Relaxed structures from a DFT study of interstitial Fe at the 30° Shockley partial in Si (Fd-3m)

They can include metastable forms and reference structures, such as a clean host or a free molecule. Learned potentials proposed many of the starting structures, and made any amorphous part.

The defect in the dipole's cell (FeSi576, charge +1, net moment 3 μB), relaxed in r2SCAN:
577
Lattice="20.5541 -18.8822 0.9265 19.5229 18.8822 -0.7957 0 0 15.3992" pbc="T T T"
Si 11.992 9.03 -0.319
Si 27.563 9.829 -0.271
Si 16.499 5.888 -0.151
Si 25.369 6.672 -0.185
Si 25.359 9.021 -0.185
Si 14.232 9.81 -0.203
Si 14.259 12.177 -0.181
Si 16.551 3.532 -0.085
Si 23.229 3.529 -0.069
Si 23.163 5.88 -0.128
Si 18.725 6.667 -0.123
Si 18.706 9.023 -0.138
Si 20.93 9.806 -0.134
Si 20.939 12.163 -0.105
Si 23.158 12.949 -0.131
Si 16.501 12.952 -0.116
Si 23.193 15.305 -0.065
Si 21.02 2.739 -0.045
Si 16.56 15.311 -0.042
Si 18.802 16.105 -0.017
Si 12.379 -0.41 0.14
Si 18.913 -0.398 0.081
Si 14.552 0.39 0.067
Si 21.118 0.386 0.061
Si 12.422 -2.777 0.266
Si 25.757 -2.748 0.251
Si 28.088 -6.66 0.402
Si 10.289 -6.035 0.436
Si 10.285 -3.726 0.437
Si 30.328 -3.444 0.442
Si 30.323 -5.837 0.503
Si 8.048 -6.722 0.554
Si 5.877 -2.774 0.671
Si 32.597 -2.717 0.826
Si 5.952 -0.393 0.849
Si 3.787 0.409 0.941
Si 39.554 -0.409 1.067
Si 37.363 0.396 1.119
Si 4.065 2.763 1.163
Si 6.333 3.53 1.243
Si 32.823 -0.374 1.274
Si 6.377 5.894 1.319
Si 33.124 3.605 1.427
Si 33.138 5.939 1.478
Si 8.626 6.648 1.518
Si 28.652 6.728 1.525
Si 28.688 9.067 1.629
Si 10.875 9.841 1.578
Si 9.186 -0.624 1.717
Si 10.95 2.695 1.68
Si 30.916 2.891 1.662
Si 13.135 5.88 1.68
Si 26.476 5.888 1.731
Si 15.356 9.03 1.736
Si 13.173 3.517 1.761
Si 26.556 3.538 1.792
Si 19.842 5.88 1.811
Si 15.366 6.668 1.758
Si 22.06 6.664 1.801
Si 22.036 9.016 1.788
Si 17.589 9.809 1.783
Si 24.252 9.8 1.75
Si 24.253 12.149 1.775
Si 17.607 12.168 1.812
Si 19.836 12.953 1.829
Si 28.823 -0.379 1.936
Si 24.476 0.388 1.937
Si 17.679 2.744 1.862
Si 24.354 2.741 1.857
Si 19.897 3.526 1.868
Si 19.887 15.31 1.901
Si 22.112 16.106 1.883
Si 15.596 -0.399 2.041
Si 22.271 -0.402 1.976
Si 11.246 0.368 2.037
Si 17.802 0.391 2.004
Si 17.967 -16.118 2.096
Si 20.192 -15.32 2.08
Si 20.242 -12.963 2.15
Si 20.178 -3.535 2.112
Si 15.726 -2.753 2.128
Si 22.396 -2.754 2.117
Si 15.824 -12.153 2.202
Si 22.471 -12.178 2.168
Si 15.824 -9.805 2.228
Si 22.488 -9.819 2.197
Si 18.04 -9.024 2.192
Si 24.72 -9.04 2.244
Si 18.017 -6.671 2.179
Si 24.709 -6.678 2.222
Si 13.571 -5.904 2.242
Si 20.234 -5.889 2.169
Si 13.527 -3.55 2.192
Si 26.901 -3.527 2.218
Si 30.884 0.617 2.233
Si 11.391 -9.066 2.348
Si 26.94 -5.89 2.3
Si 9.169 -2.883 2.327
Si 29.126 -2.706 2.299
Si 29.2 -9.851 2.401
Si 11.376 -6.726 2.372
Si 31.45 -6.659 2.461
Si 6.941 -5.957 2.5
Si 6.961 -3.618 2.546
Si 33.699 -5.905 2.66
Si 33.744 -3.539 2.735
Si 7.256 0.366 2.697
Si 36.013 -2.774 2.816
Si 2.717 -0.407 2.86
Si 0.526 0.398 2.912
Si 36.291 -0.419 3.037
Si 34.126 0.381 3.125
Si 7.478 2.706 3.151
Si 34.204 2.762 3.3
Si 32.013 6.723 3.407
Si 9.748 3.433 3.536
Si 9.752 5.825 3.477
Si 29.74 6.088 3.46
Si 11.992 9.03 3.532
Si 29.798 3.734 3.559
Si 11.988 6.649 3.577
Si 14.23 9.814 3.649
Si 27.58 9.809 3.586
Si 14.317 2.737 3.728
Si 27.66 2.773 3.731
Si 16.493 5.884 3.699
Si 23.181 5.881 3.725
Si 18.719 6.665 3.727
Si 25.392 6.676 3.675
Si 18.705 9.023 3.71
Si 25.366 9.025 3.665
Si 20.929 9.808 3.715
Si 14.252 12.184 3.673
Si 20.944 12.165 3.742
Si 16.495 12.954 3.74
Si 23.166 12.951 3.716
Si 27.695 0.401 3.836
Si 21.026 2.74 3.801
Si 16.543 3.526 3.767
Si 23.234 3.527 3.776
Si 16.547 15.314 3.817
Si 23.215 15.309 3.779
Si 18.787 16.105 3.839
Si 18.956 -0.396 3.919
Si 25.521 -0.398 3.911
Si 14.439 0.387 3.949
Si 21.16 0.388 3.899
Si 21.277 -16.116 3.997
Si 16.888 -15.317 4.048
Si 23.519 -15.322 4.022
Si 19.057 -2.75 4.027
Si 12.226 -0.427 4.047
Si 16.924 -12.961 4.101
Si 23.576 -12.963 4.096
Si 19.143 -12.17 4.085
Si 19.147 -9.813 4.113
Si 21.372 -9.032 4.118
Si 21.351 -6.675 4.103
Si 16.904 -5.891 4.105
Si 23.577 -5.897 4.131
Si 16.849 -3.538 4.052
Si 23.525 -3.541 4.065
Si 12.415 -2.773 4.123
Si 25.746 -2.746 4.105
Si 25.818 -12.188 4.161
Si 25.844 -9.82 4.183
Si 14.716 -9.025 4.162
Si 14.693 -6.676 4.155
Si 12.51 -9.826 4.253
Si 28.084 -9.04 4.299
Si 28.092 -6.66 4.251
Si 10.244 -5.912 4.291
Si 30.331 -5.842 4.348
Si 10.225 -3.551 4.3
Si 30.343 -3.453 4.286
Si 8.047 -6.725 4.407
Si 5.917 -2.792 4.513
Si 6.132 -0.43 4.636
Si 32.627 -2.736 4.657
Si 3.924 0.391 4.745
Si 30.922 0.565 4.674
Si 32.992 -0.403 5.026
Si 39.492 -0.409 4.957
Si 37.298 0.394 5.022
Si 4.084 2.755 5.003
Si 6.347 3.519 5.077
Si 6.385 5.888 5.16
Si 33.155 3.591 5.262
Si 33.169 5.957 5.34
Si 30.96 2.774 5.436
Fe 30.885 5.149 5.36
Si 8.631 6.646 5.363
Si 10.874 9.842 5.429
Si 10.922 2.681 5.545
Si 13.126 5.869 5.533
Si 28.693 6.728 5.482
Si 28.698 9.066 5.506
Si 13.158 3.502 5.616
Si 26.535 3.543 5.645
Si 26.5 5.89 5.598
Si 15.36 6.661 5.608
Si 22.058 6.664 5.645
Si 15.355 9.024 5.584
Si 22.035 9.016 5.635
Si 17.588 9.805 5.632
Si 24.25 9.799 5.599
Si 24.249 12.147 5.629
Si 28.974 -0.365 5.691
Si 17.684 2.745 5.708
Si 24.338 2.742 5.713
Si 19.9 3.527 5.715
Si 19.842 5.881 5.657
Si 17.61 12.164 5.658
Si 19.84 12.951 5.675
Si 19.894 15.309 5.743
Si 22.122 16.107 5.723
Si 15.632 -0.399 5.846
Si 17.828 0.393 5.824
Si 24.442 0.389 5.834
Si 20.184 -15.319 5.937
Si 22.246 -0.403 5.856
Si 17.957 -16.119 5.958
Si 20.237 -12.962 6.004
Si 22.467 -12.173 6.021
Si 15.854 -12.141 6.043
Si 22.488 -9.814 6.047
Si 18.045 -9.022 6.044
Si 18.015 -6.67 6.033
Si 20.232 -5.89 6.022
Si 13.535 -3.552 6.041
Si 20.175 -3.536 5.965
Si 15.732 -2.752 5.97
Si 22.391 -2.755 5.971
Si 11.089 0.349 5.987
Si 15.824 -9.793 6.08
Si 24.722 -9.034 6.095
Si 24.715 -6.671 6.071
Si 13.579 -5.904 6.085
Si 26.95 -5.881 6.146
Si 26.916 -3.513 6.064
Si 29.153 -2.697 6.136
Si 11.39 -9.054 6.175
Si 11.38 -6.719 6.173
Si 29.201 -9.853 6.25
Si 31.445 -6.657 6.316
Si 9.143 -2.873 6.306
Si 6.935 -5.958 6.353
Si 6.943 -3.621 6.424
Si 33.691 -5.899 6.518
Si 33.731 -3.53 6.603
Si 35.994 -2.767 6.677
Si 2.778 -0.406 6.656
Si 0.585 0.398 6.721
Si 7.09 0.394 6.651
Si 36.153 -0.403 6.934
Si 9.141 -0.62 6.961
Si 33.944 0.419 7.047
Si 7.448 2.724 7.021
Si 34.167 2.778 7.186
Si 9.745 5.83 7.331
Si 32.047 6.74 7.305
Si 9.732 3.442 7.392
Si 29.854 3.508 7.409
Si 29.837 5.907 7.419
Si 11.983 6.65 7.428
Si 11.992 9.03 7.38
Si 27.564 9.826 7.432
Si 16.499 5.889 7.548
Si 25.378 6.673 7.522
Si 25.36 9.021 7.514
Si 14.232 9.81 7.496
Si 14.258 12.178 7.518
Si 27.85 0.417 7.636
Si 14.331 2.737 7.574
Si 27.65 2.763 7.56
Si 16.55 3.532 7.614
Si 23.224 3.53 7.63
Si 23.169 5.881 7.572
Si 18.724 6.667 7.576
Si 18.706 9.024 7.561
Si 20.929 9.807 7.565
Si 20.938 12.163 7.594
Si 23.158 12.949 7.568
Si 16.501 12.952 7.583
Si 23.193 15.306 7.634
Si 25.635 -0.397 7.731
Si 21.017 2.739 7.653
Si 16.56 15.311 7.658
Si 18.801 16.105 7.683
Si 21.291 -16.117 7.84
Si 12.38 -0.409 7.84
Si 18.914 -0.398 7.781
Si 14.552 0.39 7.767
Si 21.118 0.386 7.761
Si 16.867 -15.32 7.903
Si 23.531 -15.324 7.862
Si 23.582 -12.965 7.939
Si 19.133 -12.172 7.935
Si 16.841 -3.535 7.904
Si 23.532 -3.536 7.913
Si 19.049 -2.75 7.879
Si 16.909 -12.963 7.969
Si 25.824 -12.194 8.005
Si 19.147 -9.815 7.966
Si 25.845 -9.824 8.03
Si 14.712 -9.027 8.019
Si 21.372 -9.032 7.969
Si 14.684 -6.677 8.01
Si 21.355 -6.674 7.953
Si 16.896 -5.889 7.958
Si 23.582 -5.894 7.98
Si 12.423 -2.776 7.965
Si 25.758 -2.748 7.952
Si 12.494 -9.799 8.093
Si 28.084 -9.041 8.148
Si 28.088 -6.66 8.102
Si 10.288 -6.031 8.136
Si 10.284 -3.723 8.136
Si 30.329 -3.445 8.145
Si 30.323 -5.837 8.203
Si 8.048 -6.723 8.252
Si 5.877 -2.773 8.37
Si 32.599 -2.719 8.529
Si 5.951 -0.392 8.548
Si 3.787 0.409 8.64
Si 39.552 -0.409 8.766
Si 37.36 0.395 8.819
Si 4.065 2.764 8.863
Si 6.333 3.53 8.943
Si 32.821 -0.379 8.985
Si 6.377 5.894 9.019
Si 33.124 3.603 9.147
Si 33.145 5.936 9.197
Si 8.626 6.648 9.218
Si 28.674 6.728 9.321
Si 28.689 9.066 9.327
Si 10.875 9.84 9.278
Si 9.186 -0.623 9.416
Si 10.95 2.695 9.38
Si 30.921 2.872 9.38
Si 13.135 5.88 9.379
Si 26.487 5.891 9.437
Si 15.356 9.031 9.435
Si 24.252 9.8 9.449
Si 13.174 3.517 9.461
Si 26.545 3.54 9.494
Si 19.841 5.88 9.509
Si 15.366 6.668 9.457
Si 22.058 6.664 9.499
Si 22.036 9.017 9.486
Si 17.589 9.809 9.482
Si 24.253 12.149 9.474
Si 17.607 12.168 9.511
Si 19.836 12.953 9.528
Si 28.831 -0.38 9.645
Si 24.477 0.388 9.639
Si 17.679 2.744 9.562
Si 24.346 2.741 9.553
Si 19.896 3.526 9.568
Si 19.887 15.31 9.6
Si 22.112 16.107 9.583
Si 15.596 -0.399 9.741
Si 22.272 -0.402 9.676
Si 11.246 0.369 9.736
Si 17.802 0.392 9.703
Si 17.968 -16.118 9.8
Si 20.193 -15.32 9.779
Si 20.178 -3.535 9.812
Si 15.726 -2.752 9.828
Si 22.396 -2.754 9.817
Si 20.239 -12.963 9.85
Si 15.827 -12.154 9.908
Si 22.47 -12.178 9.866
Si 15.824 -9.805 9.932
Si 22.487 -9.819 9.897
Si 18.041 -9.024 9.893
Si 24.72 -9.04 9.943
Si 18.017 -6.671 9.88
Si 24.709 -6.678 9.922
Si 13.572 -5.902 9.944
Si 20.234 -5.889 9.869
Si 13.527 -3.549 9.892
Si 26.902 -3.528 9.919
Si 26.94 -5.891 10
Si 9.169 -2.882 10.028
Si 29.126 -2.707 10
Si 30.892 0.608 9.969
Si 29.2 -9.852 10.101
Si 11.389 -9.059 10.052
Si 11.376 -6.721 10.072
Si 31.45 -6.659 10.162
Si 6.941 -5.956 10.198
Si 6.961 -3.617 10.245
Si 33.7 -5.906 10.36
Si 33.746 -3.542 10.436
Si 7.256 0.366 10.397
Si 36.014 -2.776 10.516
Si 2.717 -0.407 10.559
Si 0.526 0.398 10.611
Si 36.292 -0.421 10.738
Si 34.128 0.378 10.832
Si 7.477 2.706 10.851
Si 34.208 2.758 11.018
Si 32.029 6.72 11.129
Si 9.748 3.433 11.236
Si 9.752 5.825 11.177
Si 29.792 6.021 11.237
Si 11.992 9.03 11.231
Si 29.79 3.714 11.258
Si 11.988 6.649 11.277
Si 14.231 9.814 11.349
Si 27.579 9.813 11.284
Si 14.318 2.737 11.428
Si 27.652 2.765 11.418
Si 16.493 5.884 11.398
Si 23.177 5.881 11.422
Si 18.719 6.665 11.425
Si 25.385 6.676 11.373
Si 18.705 9.023 11.41
Si 25.366 9.025 11.363
Si 20.929 9.808 11.414
Si 14.253 12.183 11.374
Si 20.944 12.165 11.442
Si 16.495 12.953 11.44
Si 23.166 12.951 11.415
Si 27.694 0.398 11.54
Si 21.025 2.741 11.501
Si 16.544 3.526 11.467
Si 23.233 3.527 11.477
Si 16.548 15.312 11.517
Si 23.215 15.309 11.479
Si 18.788 16.105 11.539
Si 18.956 -0.396 11.618
Si 25.522 -0.401 11.613
Si 14.439 0.387 11.648
Si 21.16 0.388 11.598
Si 21.277 -16.116 11.697
Si 16.888 -15.315 11.748
Si 23.519 -15.322 11.721
Si 19.057 -2.749 11.727
Si 12.226 -0.427 11.746
Si 16.922 -12.959 11.814
Si 23.575 -12.963 11.795
Si 19.14 -12.171 11.786
Si 19.147 -9.815 11.814
Si 21.371 -9.033 11.818
Si 21.351 -6.676 11.803
Si 16.905 -5.89 11.805
Si 23.576 -5.899 11.831
Si 16.849 -3.538 11.752
Si 23.524 -3.543 11.765
Si 12.415 -2.773 11.823
Si 25.744 -2.748 11.805
Si 25.817 -12.188 11.86
Si 12.512 -9.831 11.945
Si 25.844 -9.82 11.882
Si 14.716 -9.025 11.866
Si 14.694 -6.676 11.856
Si 28.084 -9.041 11.998
Si 28.092 -6.661 11.951
Si 10.244 -5.912 11.993
Si 30.33 -5.842 12.048
Si 10.225 -3.551 12
Si 30.344 -3.454 11.987
Si 8.046 -6.723 12.105
Si 5.918 -2.792 12.212
Si 6.132 -0.43 12.336
Si 32.628 -2.738 12.357
Si 3.924 0.391 12.444
Si 30.936 0.607 12.424
Si 32.987 -0.408 12.727
Si 39.494 -0.409 12.657
Si 37.302 0.395 12.722
Si 4.084 2.755 12.702
Si 6.346 3.519 12.777
Si 6.385 5.888 12.859
Si 33.135 3.613 12.957
Si 33.144 5.949 13.028
Si 30.938 2.859 13.083
Si 8.631 6.646 13.063
Si 10.874 9.842 13.129
Si 10.922 2.681 13.244
Si 13.126 5.869 13.233
Si 28.689 6.728 13.189
Si 28.689 9.063 13.202
Si 13.158 3.502 13.315
Si 26.539 3.545 13.34
Si 26.496 5.897 13.292
Si 15.361 6.661 13.308
Si 22.055 6.664 13.343
Si 15.355 9.024 13.284
Si 22.035 9.016 13.335
Si 17.589 9.804 13.332
Si 24.25 9.799 13.298
Si 24.248 12.147 13.329
Si 28.985 -0.362 13.391
Si 17.685 2.745 13.409
Si 24.343 2.743 13.411
Si 19.901 3.527 13.415
Si 19.84 5.881 13.356
Si 17.611 12.164 13.358
Si 19.841 12.951 13.375
Si 19.895 15.308 13.443
Si 22.123 16.107 13.423
Si 15.632 -0.4 13.546
Si 17.828 0.393 13.523
Si 24.44 0.389 13.532
Si 20.186 -15.319 13.636
Si 22.245 -0.403 13.555
Si 17.959 -16.118 13.657
Si 20.237 -12.961 13.704
Si 15.829 -12.152 13.749
Si 22.467 -12.173 13.721
Si 22.487 -9.814 13.747
Si 18.041 -9.023 13.744
Si 18.015 -6.671 13.733
Si 20.232 -5.89 13.722
Si 13.534 -3.553 13.74
Si 20.175 -3.536 13.665
Si 15.732 -2.753 13.669
Si 22.391 -2.755 13.67
Si 11.089 0.349 13.687
Si 15.826 -9.804 13.78
Si 24.721 -9.034 13.795
Si 24.715 -6.671 13.771
Si 13.577 -5.906 13.785
Si 26.949 -5.881 13.846
Si 26.916 -3.513 13.763
Si 29.153 -2.693 13.834
Si 29.201 -9.853 13.95
Si 11.389 -9.065 13.873
Si 11.38 -6.728 13.872
Si 31.445 -6.657 14.016
Si 9.143 -2.874 14.006
Si 6.935 -5.959 14.052
Si 6.943 -3.621 14.124
Si 33.691 -5.899 14.219
Si 33.731 -3.531 14.301
Si 35.994 -2.768 14.376
Si 2.779 -0.406 14.356
Si 0.586 0.398 14.421
Si 7.09 0.393 14.351
Si 36.158 -0.404 14.633
Si 9.141 -0.621 14.661
Si 33.952 0.417 14.738
Si 7.448 2.724 14.721
Si 34.167 2.778 14.861
Si 9.745 5.83 15.03
Si 32.034 6.721 14.973
Si 9.732 3.442 15.092
Si 29.849 3.543 15.085
Si 29.839 5.9 15.053
Si 11.983 6.65 15.128
Si 27.843 0.416 15.327
Si 14.331 2.737 15.274
Si 27.66 2.762 15.257
Si 25.632 -0.398 15.429
Si 21.291 -16.117 15.54
Si 16.867 -15.318 15.6
Si 23.531 -15.324 15.562
Si 23.582 -12.964 15.639
Si 19.133 -12.173 15.637
Si 16.841 -3.536 15.604
Si 23.531 -3.537 15.612
Si 19.049 -2.751 15.578
Si 16.91 -12.96 15.661
Si 25.824 -12.193 15.705
Si 19.147 -9.816 15.664
Si 25.845 -9.824 15.729
Si 14.71 -9.029 15.714
Si 21.371 -9.032 15.669
Si 14.684 -6.68 15.708
Si 21.355 -6.674 15.652
Si 16.895 -5.889 15.656
Si 23.582 -5.894 15.68
Si 12.497 -9.816 15.793
Si 28.084 -9.041 15.847
